Relaxed structures from a DFT study of an adlayer of SiH on Ni-terminated δ-Ni2Si(100) (axes b < a < c)

They can include metastable forms and reference structures, such as a clean host or a free molecule. Learned potentials proposed many of the starting structures, and made any amorphous part.

A slab (H8Ni48Si32), relaxed in rev-vdW-DF2 with the first 32 atoms held:
88
Lattice="10.2355 0 0 -0.551 10.2207 0 0 0 25" pbc="T T F"
Ni 0.311 1.679 6
Ni 7.85 4.234 6
Ni 5.154 6.789 6
Ni 2.457 9.344 6
Ni 4.737 0.949 6.646
Ni 2.041 3.504 6.646
Ni 9.58 6.059 6.646
Ni 6.883 8.614 6.646
Si 9.008 0.055 6.872
Si 6.311 2.61 6.872
Si 3.615 5.165 6.872
Si 0.918 7.72 6.872
Si 2.542 1.332 7.232
Si -0.155 3.887 7.232
Si 7.384 6.443 7.232
Si 4.687 8.998 7.232
Ni 8.507 2.226 7.459
Ni 5.81 4.782 7.459
Ni 3.114 7.337 7.459
Ni 0.417 9.892 7.459
Ni 6.777 0.401 8.104
Ni 4.081 2.956 8.104
Ni 1.384 5.511 8.104
Ni 8.923 8.067 8.104
Ni 0.762 2.154 8.508
Ni 8.3 4.709 8.508
Ni 5.604 7.264 8.508
Ni 2.907 9.819 8.508
Ni 9.268 0.329 9.154
Ni 6.571 2.884 9.154
Ni 3.874 5.439 9.154
Ni 1.178 7.994 9.154
Si 7.134 8.88 9.267
Si 4.984 1.224 9.366
Si 2.287 3.764 9.364
Si 9.841 6.32 9.365
Si 6.058 5.069 9.705
Si 3.387 7.6 9.705
Si 8.762 2.502 9.756
Si 0.679 10.162 9.756
Ni 2.792 1.592 10.003
Ni 0.091 4.152 10.002
Ni 7.632 6.707 9.95
Ni 4.939 9.259 9.951
Ni 7.234 0.858 10.548
Ni 9.355 8.548 10.547
Ni 4.485 3.529 10.575
Ni 1.934 5.946 10.574
Ni 7.796 4.271 11.036
Ni 2.498 9.292 11.036
Ni 0.29 1.657 11.07
Ni 5.092 6.724 11.067
Ni 6.883 8.614 11.502
Ni 4.697 0.888 11.642
Ni 2.003 3.464 11.64
Ni 9.521 6.015 11.641
Si 6.256 2.646 11.756
Si 0.957 7.667 11.756
Si 9.007 0.054 12.031
Si 3.515 5.06 12.226
Si 7.331 6.4 12.243
Si 4.647 8.943 12.243
Si 2.468 1.294 12.334
Si -0.189 3.811 12.333
Ni 8.413 2.212 12.411
Ni 0.408 9.797 12.409
Ni 5.759 4.835 12.682
Ni 3.169 7.288 12.683
Ni 6.791 0.244 13.01
Ni 4.096 2.897 12.982
Ni 1.323 5.523 12.981
Ni 8.768 8.071 13.006
Si 5.099 6.731 13.915
Si 5.009 1.142 14.089
Si 9.756 6.339 14.087
Si 6.77 8.49 14.093
Si 7.442 1.956 14.464
Si 0.204 8.814 14.463
Si 5.683 3.523 14.58
Si 1.863 7.139 14.58
H 4.317 0.357 15.163
H 9.004 5.605 15.157
H 4.702 6.313 15.312
H 6.96 8.68 15.582
H 8.083 1.571 15.768
H -0.222 9.435 15.764
H 5.247 3.98 15.942
H 2.337 6.724 15.943

A slab (H8Ni48Si32), relaxed in rev-vdW-DF2 with the first 32 atoms held:
88
Lattice="10.2355 0 0 -0.551 10.2207 0 0 0 25" pbc="T T F"
Ni 0.311 1.679 6
Ni 7.85 4.234 6
Ni 5.154 6.789 6
Ni 2.457 9.344 6
Ni 4.737 0.949 6.646
Ni 2.041 3.504 6.646
Ni 9.58 6.059 6.646
Ni 6.883 8.614 6.646
Si 9.008 0.055 6.872
Si 6.311 2.61 6.872
Si 3.615 5.165 6.872
Si 0.918 7.72 6.872
Si 2.542 1.332 7.232
Si -0.155 3.887 7.232
Si 7.384 6.443 7.232
Si 4.687 8.998 7.232
Ni 8.507 2.226 7.459
Ni 5.81 4.782 7.459
Ni 3.114 7.337 7.459
Ni 0.417 9.892 7.459
Ni 6.777 0.401 8.104
Ni 4.081 2.956 8.104
Ni 1.384 5.511 8.104
Ni 8.923 8.067 8.104
Ni 0.762 2.154 8.508
Ni 8.3 4.709 8.508
Ni 5.604 7.264 8.508
Ni 2.907 9.819 8.508
Ni 9.268 0.329 9.154
Ni 6.571 2.884 9.154
Ni 3.874 5.439 9.154
Ni 1.178 7.994 9.154
Si 4.975 1.218 9.339
Si 2.294 3.773 9.332
Si 9.833 6.324 9.301
Si 7.143 8.883 9.396
Si 8.761 2.51 9.725
Si 6.091 5.051 9.685
Si 3.391 7.6 9.724
Si 0.652 10.175 9.764
Ni 2.775 1.607 9.98
Ni 0.094 4.146 9.968
Ni 7.632 6.7 9.981
Ni 4.948 9.268 9.974
Ni 7.314 0.829 10.577
Ni 4.506 3.555 10.596
Ni 1.921 5.96 10.583
Ni 9.308 8.583 10.576
Ni 5.103 6.641 11.014
Ni 2.483 9.323 10.988
Ni 0.208 1.67 11.108
Ni 7.81 4.247 11.154
Ni 9.628 6.022 11.533
Ni 4.609 0.958 11.612
Ni 2.015 3.507 11.596
Si 6.257 2.563 11.671
Ni 6.793 8.529 11.722
Si 0.942 7.716 11.776
Si 3.519 5.086 12.238
Si 4.57 9.08 12.245
Si 8.385 10.198 12.204
Si 2.405 1.36 12.315
Si -0.111 3.822 12.29
Si 7.49 6.421 12.267
Ni 0.399 9.864 12.392
Ni 3.152 7.331 12.532
Ni 8.461 2.222 12.595
Ni 5.816 4.829 12.711
Ni 6.698 0.403 12.951
Ni 4.025 2.938 12.991
Ni 1.323 5.561 13.042
Ni 9.013 8 13.019
Si 5.322 7.037 13.348
Si 7.67 3.989 13.688
Si 4.904 1.175 14.093
Si -0.223 6.526 14.381
Si 2.115 7.264 14.522
Si 0.422 8.945 14.453
Si 7.259 1.777 14.619
Si 5.438 3.527 14.639
H 8.429 4.8 14.684
H 5.614 7.357 14.781
H 4.227 0.434 15.204
H 9.557 6.08 15.741
H 0.031 9.607 15.745
H 2.78 6.934 15.828
H 7.847 1.556 15.977
H 5.235 4.11 16.002

A slab (H8Ni48Si32), relaxed in rev-vdW-DF2 with the first 32 atoms held:
88
Lattice="10.2355 0 0 -0.551 10.2207 0 0 0 25" pbc="T T F"
Ni 0.311 1.679 6
Ni 7.85 4.234 6
Ni 5.154 6.789 6
Ni 2.457 9.344 6
Ni 4.737 0.949 6.646
Ni 2.041 3.504 6.646
Ni 9.58 6.059 6.646
Ni 6.883 8.614 6.646
Si 9.008 0.055 6.872
Si 6.311 2.61 6.872
Si 3.615 5.165 6.872
Si 0.918 7.72 6.872
Si 2.542 1.332 7.232
Si -0.155 3.887 7.232
Si 7.384 6.443 7.232
Si 4.687 8.998 7.232
Ni 8.507 2.226 7.459
Ni 5.81 4.782 7.459
Ni 3.114 7.337 7.459
Ni 0.417 9.892 7.459
Ni 6.777 0.401 8.104
Ni 4.081 2.956 8.104
Ni 1.384 5.511 8.104
Ni 8.923 8.067 8.104
Ni 0.762 2.154 8.508
Ni 8.3 4.709 8.508
Ni 5.604 7.264 8.508
Ni 2.907 9.819 8.508
Ni 9.268 0.329 9.154
Ni 6.571 2.884 9.154
Ni 3.874 5.439 9.154
Ni 1.178 7.994 9.154
Si 2.295 3.765 9.302
Si 9.831 6.324 9.3
Si 7.13 8.882 9.302
Si 4.986 1.211 9.368
Si 8.763 2.506 9.705
Si 6.075 5.053 9.705
Si 3.382 7.594 9.749
Si 0.66 10.174 9.749
Ni 0.095 4.142 9.945
Ni 7.625 6.706 9.945
Ni 2.795 1.593 9.973
Ni 4.934 9.265 9.973
Ni 7.29 0.846 10.597
Ni 4.498 3.493 10.597
Ni 1.864 5.938 10.552
Ni 9.323 8.569 10.552
Ni 2.465 9.353 11.011
Ni 0.214 1.684 11.109
Ni 7.845 4.228 11.102
Ni 5.164 6.693 11.109
Ni 9.566 6.045 11.542
Si 6.284 2.581 11.647
Ni 2.019 3.462 11.571
Ni 6.843 8.59 11.571
Ni 4.7 0.91 11.695
Si 0.891 7.692 11.792
Si 8.995 0.032 12.056
Si 3.593 5.151 12.056
Si -0.163 3.865 12.235
Si 7.362 6.433 12.235
Si 2.455 1.265 12.268
Si 4.626 8.907 12.268
Ni 3.058 7.314 12.397
Ni 0.397 9.835 12.398
Ni 8.433 2.239 12.607
Ni 5.826 4.708 12.607
Ni 1.354 5.535 12.993
Ni 8.948 8.038 12.993
Ni 6.787 0.246 13.063
Ni 3.925 2.958 13.063
Si 7.693 4.069 13.703
Si 2.006 3.696 13.988
Si 7.076 8.589 13.988
Si 4.929 1.15 14.059
Si 2.012 7.151 14.435
Si 0.289 8.783 14.436
Si 7.28 1.796 14.608
Si 5.446 3.533 14.608
H 8.483 4.901 14.663
H 1.304 2.814 14.995
H 6.233 7.842 14.994
H 4.271 0.455 15.212
H 2.787 6.931 15.712
H 0.027 9.546 15.712
H 7.785 1.589 16.001
H 5.213 4.025 16

A slab (H10Ni48Si34), relaxed in rev-vdW-DF2 with the first 32 atoms held:
92
Lattice="10.2355 0 0 -0.551 10.2207 0 0 0 25" pbc="T T F"
Ni 0.311 1.679 6
Ni 7.85 4.234 6
Ni 5.154 6.789 6
Ni 2.457 9.344 6
Ni 4.737 0.949 6.646
Ni 2.041 3.504 6.646
Ni 9.58 6.059 6.646
Ni 6.883 8.614 6.646
Si 9.008 0.055 6.872
Si 6.311 2.61 6.872
Si 3.615 5.165 6.872
Si 0.918 7.72 6.872
Si 2.542 1.332 7.232
Si -0.155 3.887 7.232
Si 7.384 6.443 7.232
Si 4.687 8.998 7.232
Ni 8.507 2.226 7.459
Ni 5.81 4.782 7.459
Ni 3.114 7.337 7.459
Ni 0.417 9.892 7.459
Ni 6.777 0.401 8.104
Ni 4.081 2.956 8.104
Ni 1.384 5.511 8.104
Ni 8.923 8.067 8.104
Ni 0.762 2.154 8.508
Ni 8.3 4.709 8.508
Ni 5.604 7.264 8.508
Ni 2.907 9.819 8.508
Ni 9.268 0.329 9.154
Ni 6.571 2.884 9.154
Ni 3.874 5.439 9.154
Ni 1.178 7.994 9.154
Si 2.29 3.769 9.315
Si 7.138 8.875 9.252
Si 4.982 1.221 9.353
Si 9.842 6.332 9.374
Si 8.758 2.52 9.716
Si 6.073 5.062 9.682
Si 3.392 7.596 9.705
Si 0.665 10.171 9.751
Ni 4.943 9.27 9.927
Ni 2.794 1.605 9.972
Ni 0.089 4.163 9.976
Ni 7.638 6.692 9.951
Ni 7.279 0.845 10.571
Ni 4.492 3.536 10.626
Ni 1.906 5.948 10.609
Ni 9.339 8.544 10.56
Ni 2.485 9.296 11.004
Ni 0.205 1.659 11.093
Ni 5.11 6.684 11.085
Ni 7.763 4.244 11.173
Ni 6.868 8.606 11.483
Si 6.239 2.553 11.633
Ni 1.982 3.454 11.607
Ni 4.657 0.888 11.67
Ni 9.554 6.035 11.681
Si 0.951 7.698 11.733
Si 8.978 0.018 12.067
Si 3.538 5.114 12.075
Si -0.2 3.796 12.235
Si 7.306 6.438 12.213
Si 4.625 8.925 12.185
Si 2.421 1.239 12.25
Ni 0.376 9.805 12.379
Ni 8.398 2.185 12.569
Ni 3.158 7.303 12.635
Ni 5.748 4.821 12.758
Ni 6.759 0.179 13.014
Ni 8.744 8.055 13.04
Ni 3.937 2.899 13.062
Ni 1.32 5.508 13.102
Si 7.622 3.953 13.665
Si 5.024 6.761 13.904
Si 4.92 1.065 14.026
Si 2.011 3.59 13.975
Si 6.745 8.444 14.112
Si 9.867 6.524 14.226
Si 0.254 8.937 14.431
Si 1.978 7.283 14.548
Si 7.271 1.699 14.578
Si 5.43 3.425 14.639
H 8.379 4.726 14.684
H 1.289 2.762 15.011
H 4.252 0.352 15.163
H 4.64 6.266 15.284
H 9.426 6.064 15.584
H 6.918 8.647 15.604
H -0.156 9.519 15.758
H 2.42 6.922 15.938
H 7.8 1.485 15.961
H 5.217 3.894 16.041

A slab (H10Ni48Si34), relaxed in rev-vdW-DF2 with the first 32 atoms held:
92
Lattice="10.2355 0 0 -0.551 10.2207 0 0 0 25" pbc="T T F"
Ni 0.311 1.679 6
Ni 7.85 4.234 6
Ni 5.154 6.789 6
Ni 2.457 9.344 6
Ni 4.737 0.949 6.646
Ni 2.041 3.504 6.646
Ni 9.58 6.059 6.646
Ni 6.883 8.614 6.646
Si 9.008 0.055 6.872
Si 6.311 2.61 6.872
Si 3.615 5.165 6.872
Si 0.918 7.72 6.872
Si 2.542 1.332 7.232
Si -0.155 3.887 7.232
Si 7.384 6.443 7.232
Si 4.687 8.998 7.232
Ni 8.507 2.226 7.459
Ni 5.81 4.782 7.459
Ni 3.114 7.337 7.459
Ni 0.417 9.892 7.459
Ni 6.777 0.401 8.104
Ni 4.081 2.956 8.104
Ni 1.384 5.511 8.104
Ni 8.923 8.067 8.104
Ni 0.762 2.154 8.508
Ni 8.3 4.709 8.508
Ni 5.604 7.264 8.508
Ni 2.907 9.819 8.508
Ni 9.268 0.329 9.154
Ni 6.571 2.884 9.154
Ni 3.874 5.439 9.154
Ni 1.178 7.994 9.154
Si 2.292 3.769 9.236
Si 7.138 8.883 9.334
Si 5.001 1.212 9.367
Si 9.828 6.337 9.367
Si 8.786 2.487 9.689
Si 6.077 5.056 9.73
Si 3.373 7.618 9.73
Si 0.662 10.185 9.689
Ni 2.795 1.588 9.927
Ni 0.087 4.154 9.927
Ni 7.643 6.706 9.987
Ni 4.937 9.271 9.987
Ni 7.382 0.827 10.632
Ni 4.49 3.464 10.565
Ni 1.869 5.948 10.565
Ni 9.316 8.693 10.632
Ni 7.834 4.118 11.125
Ni 5.092 6.724 11.098
Ni 2.342 9.322 11.125
Ni 0.158 1.517 11.16
Ni 2.013 3.475 11.467
Si 6.243 2.485 11.648
Si 0.797 7.645 11.648
Ni 6.858 8.588 11.602
Ni 4.627 0.858 11.66
Ni 9.495 5.944 11.66
Si 3.562 5.109 12.06
Si 2.4 1.297 12.165
Si -0.182 3.744 12.165
Si 7.239 6.462 12.259
Si 4.714 8.854 12.259
Si 8.322 10.133 12.322
Ni 5.754 4.69 12.484
Ni 3.025 7.276 12.484
Ni 8.531 2.171 12.781
Ni 0.36 9.913 12.781
Ni 6.657 0.373 13.031
Ni 3.853 2.891 13.02
Ni 1.332 5.28 13.02
Ni 8.901 7.944 13.032
Si 7.585 4.06 13.563
Si 2.298 9.07 13.562
Si 0.234 1.597 13.95
Si 1.881 3.336 14.116
Si 4.925 1.269 14.187
Si 9.889 6.263 14.187
Si 5.384 3.654 14.523
Si 2.01 6.851 14.522
H 8.274 4.871 14.591
H 3.071 9.804 14.59
Si 7.2 1.903 14.651
Si 0.165 8.569 14.651
H 10.064 1.17 15.346
H 4.468 0.938 15.578
H 2.084 3.55 15.603
H 9.583 5.788 15.578
H 5.127 4.267 15.863
H 2.639 6.627 15.862
H 7.716 1.791 16.049
H 0.024 9.079 16.049

A slab (H10Ni48Si34), relaxed in rev-vdW-DF2 with the first 32 atoms held:
92
Lattice="10.2355 0 0 -0.551 10.2207 0 0 0 25" pbc="T T F"
Ni 0.311 1.679 6
Ni 7.85 4.234 6
Ni 5.154 6.789 6
Ni 2.457 9.344 6
Ni 4.737 0.949 6.646
Ni 2.041 3.504 6.646
Ni 9.58 6.059 6.646
Ni 6.883 8.614 6.646
Si 9.008 0.055 6.872
Si 6.311 2.61 6.872
Si 3.615 5.165 6.872
Si 0.918 7.72 6.872
Si 2.542 1.332 7.232
Si -0.155 3.887 7.232
Si 7.384 6.443 7.232
Si 4.687 8.998 7.232
Ni 8.507 2.226 7.459
Ni 5.81 4.782 7.459
Ni 3.114 7.337 7.459
Ni 0.417 9.892 7.459
Ni 6.777 0.401 8.104
Ni 4.081 2.956 8.104
Ni 1.384 5.511 8.104
Ni 8.923 8.067 8.104
Ni 0.762 2.154 8.508
Ni 8.3 4.709 8.508
Ni 5.604 7.264 8.508
Ni 2.907 9.819 8.508
Ni 9.268 0.329 9.154
Ni 6.571 2.884 9.154
Ni 3.874 5.439 9.154
Ni 1.178 7.994 9.154
Si 4.989 1.214 9.326
Si 2.29 3.774 9.25
Si 9.834 6.338 9.324
Si 7.143 8.88 9.419
Si 8.767 2.502 9.702
Si 6.108 5.048 9.686
Si 3.378 7.622 9.723
Si 0.649 10.178 9.717
Ni 2.785 1.605 9.921
Ni 0.084 4.152 9.938
Ni 7.649 6.703 10.003
Ni 4.949 9.281 9.99
Ni 7.396 0.795 10.636
Ni 4.527 3.501 10.6
Ni 1.862 5.984 10.585
Ni 9.3 8.649 10.647
Ni 5.105 6.654 10.993
Ni 2.405 9.337 11.043
Ni 0.143 1.565 11.134
Ni 7.811 4.184 11.232
Ni 1.989 3.47 11.479
Ni 4.597 0.969 11.619
Si 6.288 2.506 11.637
Ni 9.629 6.007 11.583
Si 0.9 7.758 11.787
Ni 6.75 8.489 11.773
Si 3.53 5.101 12.02
Si 2.4 1.27 12.187
Si -0.188 3.788 12.206
Si 4.529 9.065 12.245
Si 7.463 6.387 12.273
Si 8.32 10.109 12.297
Ni 3.114 7.292 12.511
Ni 5.742 4.793 12.674
Ni 0.352 9.921 12.717
Ni 8.541 2.164 12.811
Ni 6.652 0.411 12.973
Ni 3.812 2.949 13.033
Ni 1.355 5.328 13.058
Ni 9.018 7.94 13.068
Si 5.278 7.006 13.34
Si 7.561 3.973 13.705
Si 4.804 1.163 14.041
Si 0.262 1.546 13.968
Si 1.84 3.36 14.145
Si -0.214 6.353 14.307
Si 2.148 7.066 14.516
Si 5.305 3.544 14.601
Si 0.442 8.712 14.621
Si 7.112 1.781 14.675
H 8.263 4.792 14.729
H 5.566 7.298 14.779
H 4.089 0.45 15.148
H 10.057 1.149 15.361
H 2.041 3.556 15.635
H 9.616 5.82 15.648
H 2.785 6.64 15.809
H 5.064 4.1 15.969
H 0.037 9.136 16.005
H 7.604 1.598 16.075

A slab (H12Ni48Si36), relaxed in rev-vdW-DF2 with the first 32 atoms held:
96
Lattice="10.2355 0 0 -0.551 10.2207 0 0 0 25" pbc="T T F"
Ni 0.311 1.679 6
Ni 7.85 4.234 6
Ni 5.154 6.789 6
Ni 2.457 9.344 6
Ni 4.737 0.949 6.646
Ni 2.041 3.504 6.646
Ni 9.58 6.059 6.646
Ni 6.883 8.614 6.646
Si 9.008 0.055 6.872
Si 6.311 2.61 6.872
Si 3.615 5.165 6.872
Si 0.918 7.72 6.872
Si 2.542 1.332 7.232
Si -0.155 3.887 7.232
Si 7.384 6.443 7.232
Si 4.687 8.998 7.232
Ni 8.507 2.226 7.459
Ni 5.81 4.782 7.459
Ni 3.114 7.337 7.459
Ni 0.417 9.892 7.459
Ni 6.777 0.401 8.104
Ni 4.081 2.956 8.104
Ni 1.384 5.511 8.104
Ni 8.923 8.067 8.104
Ni 0.762 2.154 8.508
Ni 8.3 4.709 8.508
Ni 5.604 7.264 8.508
Ni 2.907 9.819 8.508
Ni 9.268 0.329 9.154
Ni 6.571 2.884 9.154
Ni 3.874 5.439 9.154
Ni 1.178 7.994 9.154
Si 4.996 1.222 9.349
Si 2.292 3.769 9.255
Si 9.838 6.333 9.348
Si 7.135 8.88 9.257
Si 8.776 2.505 9.689
Si 6.074 5.066 9.689
Si 3.383 7.616 9.689
Si 0.681 10.176 9.689
Ni 2.809 1.589 9.941
Ni 0.087 4.168 9.941
Ni 7.652 6.701 9.941
Ni 4.931 9.279 9.942
Ni 7.324 0.842 10.621
Ni 4.492 3.521 10.618
Ni 1.926 5.953 10.618
Ni 9.334 8.636 10.621
Ni 0.172 1.532 11.123
Ni 5.019 6.647 11.119
Ni 7.75 4.129 11.209
Ni 2.357 9.239 11.209
Ni 1.981 3.441 11.5
Ni 6.826 8.553 11.505
Si 6.203 2.494 11.646
Si 0.808 7.606 11.647
Ni 4.636 0.843 11.676
Ni 9.48 5.952 11.675
Si 3.494 5.038 12.104
Si 8.337 10.148 12.115
Si 2.393 1.261 12.165
Si 10.018 3.735 12.165
Si 7.237 6.372 12.165
Si 4.625 8.846 12.166
Ni 8.503 2.113 12.749
Ni 5.694 4.774 12.744
Ni 3.113 7.22 12.744
Ni 0.304 9.881 12.749
Ni 6.671 0.176 13.062
Ni 3.858 2.842 13.058
Ni 1.282 5.283 13.059
Ni 8.704 7.948 13.062
Si 7.573 3.947 13.624
Si 2.186 9.052 13.623
Si 0.201 1.563 13.935
Si 5.047 6.677 13.933
Si 4.928 1.156 14.145
Si 1.847 3.299 14.104
Si 9.776 6.26 14.146
Si 6.693 8.413 14.106
Si 7.225 1.749 14.626
Si 5.396 3.482 14.622
Si 1.838 6.853 14.623
Si 0.009 8.586 14.626
H 8.298 4.717 14.656
H 2.913 9.818 14.657
H 10.036 1.14 15.334
H 4.643 6.25 15.33
H 4.557 0.77 15.547
H 9.411 5.869 15.548
H 2.052 3.511 15.591
H 6.892 8.628 15.594
H 7.719 1.555 16.023
H 5.181 3.967 16.019
H 2.335 6.663 16.019
H -0.212 9.07 16.022

A slab (H12Ni48Si36), relaxed in rev-vdW-DF2 with the first 32 atoms held:
96
Lattice="10.2355 0 0 -0.551 10.2207 0 0 0 25" pbc="T T F"
Ni 0.311 1.679 6
Ni 7.85 4.234 6
Ni 5.154 6.789 6
Ni 2.457 9.344 6
Ni 4.737 0.949 6.646
Ni 2.041 3.504 6.646
Ni 9.58 6.059 6.646
Ni 6.883 8.614 6.646
Si 9.008 0.055 6.872
Si 6.311 2.61 6.872
Si 3.615 5.165 6.872
Si 0.918 7.72 6.872
Si 2.542 1.332 7.232
Si -0.155 3.887 7.232
Si 7.384 6.443 7.232
Si 4.687 8.998 7.232
Ni 8.507 2.226 7.459
Ni 5.81 4.782 7.459
Ni 3.114 7.337 7.459
Ni 0.417 9.892 7.459
Ni 6.777 0.401 8.104
Ni 4.081 2.956 8.104
Ni 1.384 5.511 8.104
Ni 8.923 8.067 8.104
Ni 0.762 2.154 8.508
Ni 8.3 4.709 8.508
Ni 5.604 7.264 8.508
Ni 2.907 9.819 8.508
Ni 9.268 0.329 9.154
Ni 6.571 2.884 9.154
Ni 3.874 5.439 9.154
Ni 1.178 7.994 9.154
Si 2.287 3.753 9.226
Si 9.824 6.333 9.333
Si 7.132 8.889 9.309
Si 5.001 1.221 9.367
Si 8.776 2.494 9.724
Si 6.069 5.069 9.703
Si 3.381 7.635 9.691
Si 0.677 10.157 9.694
Ni 0.088 4.168 9.919
Ni 7.65 6.727 9.941
Ni 2.797 1.564 9.96
Ni 4.927 9.282 9.974
Ni 7.306 0.844 10.616
Ni 4.522 3.422 10.567
Ni 1.877 5.973 10.561
Ni 9.316 8.655 10.689
Ni 7.833 4.243 11.047
Ni 0.238 1.516 11.113
Ni 5.075 6.744 11.067
Ni 2.43 9.305 11.233
Ni 1.982 3.456 11.449
Si 0.879 7.678 11.605
Ni 6.835 8.58 11.565
Ni 4.712 0.94 11.687
Si 6.347 2.606 11.73
Ni 9.511 6.063 11.684
Si 3.549 5.08 11.875
Si 2.437 1.293 12.215
Si 10.006 3.848 12.172
Si 7.267 6.353 12.187
Si 4.699 8.959 12.242
Si 8.332 10.198 12.158
Ni 5.706 4.725 12.526
Ni 8.54 2.231 12.602
Ni 3.154 7.273 12.691
Ni 0.322 9.873 12.767
Ni 3.844 2.934 13.036
Ni 1.405 5.295 12.979
Ni 6.726 0.435 13.098
Ni 8.602 7.978 13.261
Si 2.207 9.057 13.665
Si 0.185 1.676 13.852
Si 4.884 6.391 13.87
Si 9.8 6.138 14.012
Si 1.881 3.351 14.106
Si 4.986 1.359 14.171
Si 7.345 2.291 14.497
Si 5.495 3.716 14.536
Si 1.869 6.79 14.578
Si 7.253 9.492 14.62
Si 6.841 7.299 14.696
Si 0.056 8.498 14.661
H 2.925 9.806 14.728
H 9.232 5.337 15.141
H 10.049 1.213 15.244
H 4.283 5.894 15.166
H 4.592 0.887 15.538
H 2.007 3.537 15.606
H 8.032 10.011 15.788
H 7.806 1.961 15.89
H 7.273 6.457 15.864
H 5.126 4.043 15.951
H 2.323 6.61 15.989
H -0.055 8.935 16.086

A slab (H12Ni48Si36), relaxed in rev-vdW-DF2 with the first 32 atoms held:
96
Lattice="10.2355 0 0 -0.551 10.2207 0 0 0 25" pbc="T T F"
Ni 0.311 1.679 6
Ni 7.85 4.234 6
Ni 5.154 6.789 6
Ni 2.457 9.344 6
Ni 4.737 0.949 6.646
Ni 2.041 3.504 6.646
Ni 9.58 6.059 6.646
Ni 6.883 8.614 6.646
Si 9.008 0.055 6.872
Si 6.311 2.61 6.872
Si 3.615 5.165 6.872
Si 0.918 7.72 6.872
Si 2.542 1.332 7.232
Si -0.155 3.887 7.232
Si 7.384 6.443 7.232
Si 4.687 8.998 7.232
Ni 8.507 2.226 7.459
Ni 5.81 4.782 7.459
Ni 3.114 7.337 7.459
Ni 0.417 9.892 7.459
Ni 6.777 0.401 8.104
Ni 4.081 2.956 8.104
Ni 1.384 5.511 8.104
Ni 8.923 8.067 8.104
Ni 0.762 2.154 8.508
Ni 8.3 4.709 8.508
Ni 5.604 7.264 8.508
Ni 2.907 9.819 8.508
Ni 9.268 0.329 9.154
Ni 6.571 2.884 9.154
Ni 3.874 5.439 9.154
Ni 1.178 7.994 9.154
Si 7.116 8.86 9.211
Si 2.284 3.761 9.29
Si 4.982 1.221 9.372
Si 9.839 6.318 9.372
Si 8.774 2.524 9.685
Si 6.078 5.067 9.684
Si 3.385 7.62 9.684
Si 0.7 10.175 9.685
Ni 7.647 6.701 9.932
Ni 4.931 9.274 9.932
Ni 2.811 1.59 9.994
Ni 0.088 4.17 9.994
Ni 7.181 0.892 10.597
Ni 4.508 3.502 10.6
Ni 1.906 5.968 10.6
Ni 9.392 8.496 10.597
Ni 0.31 1.678 11.042
Ni 5.11 6.743 11.07
Ni 7.81 4.215 11.167
Ni 2.44 9.303 11.167
Si 9.041 0.09 11.55
Ni 6.92 8.653 11.482
Ni 2.012 3.474 11.588
Si 6.247 2.599 11.677
Si 0.911 7.656 11.677
Ni 4.712 0.879 11.783
Ni 9.511 6.03 11.782
Si 3.582 5.131 11.939
Si 2.419 1.308 12.247
Si -0.172 3.763 12.247
Si 7.3 6.502 12.181
Si 4.752 8.917 12.181
Ni 8.501 2.096 12.722
Ni 5.782 4.864 12.697
Ni 3.197 7.313 12.697
Ni 0.287 9.879 12.722
Ni 3.992 2.942 13.052
Ni 1.375 5.422 13.052
Ni 6.826 0.183 13.217
Ni 8.703 8.103 13.217
Si 7.702 4.038 13.549
Si 2.269 9.186 13.548
Si 5.051 6.681 13.916
Si 9.122 0.174 13.991
Si 2.057 3.521 13.967
Si 5.001 1.237 14.154
Si 9.853 6.338 14.154
Si 6.673 8.393 14.25
Si 5.445 3.641 14.589
H 8.338 4.803 14.647
Si 1.994 6.91 14.589
H 2.998 9.862 14.647
Si 7.23 1.952 14.672
Si 0.212 8.602 14.671
H 1.315 2.738 15.021
H 4.65 6.258 15.317
H 9.347 0.412 15.455
H 4.57 0.906 15.552
H 9.547 5.89 15.553
H 6.784 8.508 15.759
H 5.28 4.093 16.004
H 2.455 6.77 16.004
H 7.706 1.844 16.082
H 0.078 9.071 16.082
